Relaxed structures: CaMgTi2P4

In CaMgTi2P4, every Ti atom was replaced by V, Zr, Nb or Hf. Each began in the structure of CaMgTi2P4, and the atoms and the lattice relaxed within its symmetry.

CaMgTi2P4 (P4/mmm), relaxed in r2SCAN:
{"group": "P4/mmm", "cell": {"a": 5.253, "c": 5.208}, "sites": [["Ca", "1b", 0, 0, 0.5], ["Mg", "1d", 0.5, 0.5, 0.5], ["P", "1a", 0, 0, 0], ["P", "1c", 0.5, 0.5, 0], ["P", "2e", 0, 0.5, 0.5], ["Ti", "2f", 0, 0.5, 0]]}

CaMgNb2P4 (P4/mmm), held on the lattice of CaMgTi2P4, relaxed in PBE:
{"group": "P4/mmm", "cell": {"a": 5.255, "c": 5.219}, "sites": [["Ca", "1b", 0, 0, 0.5], ["Mg", "1d", 0.5, 0.5, 0.5], ["Nb", "2f", 0, 0.5, 0], ["P", "1a", 0, 0, 0], ["P", "1c", 0.5, 0.5, 0], ["P", "2e", 0, 0.5, 0.5]]}
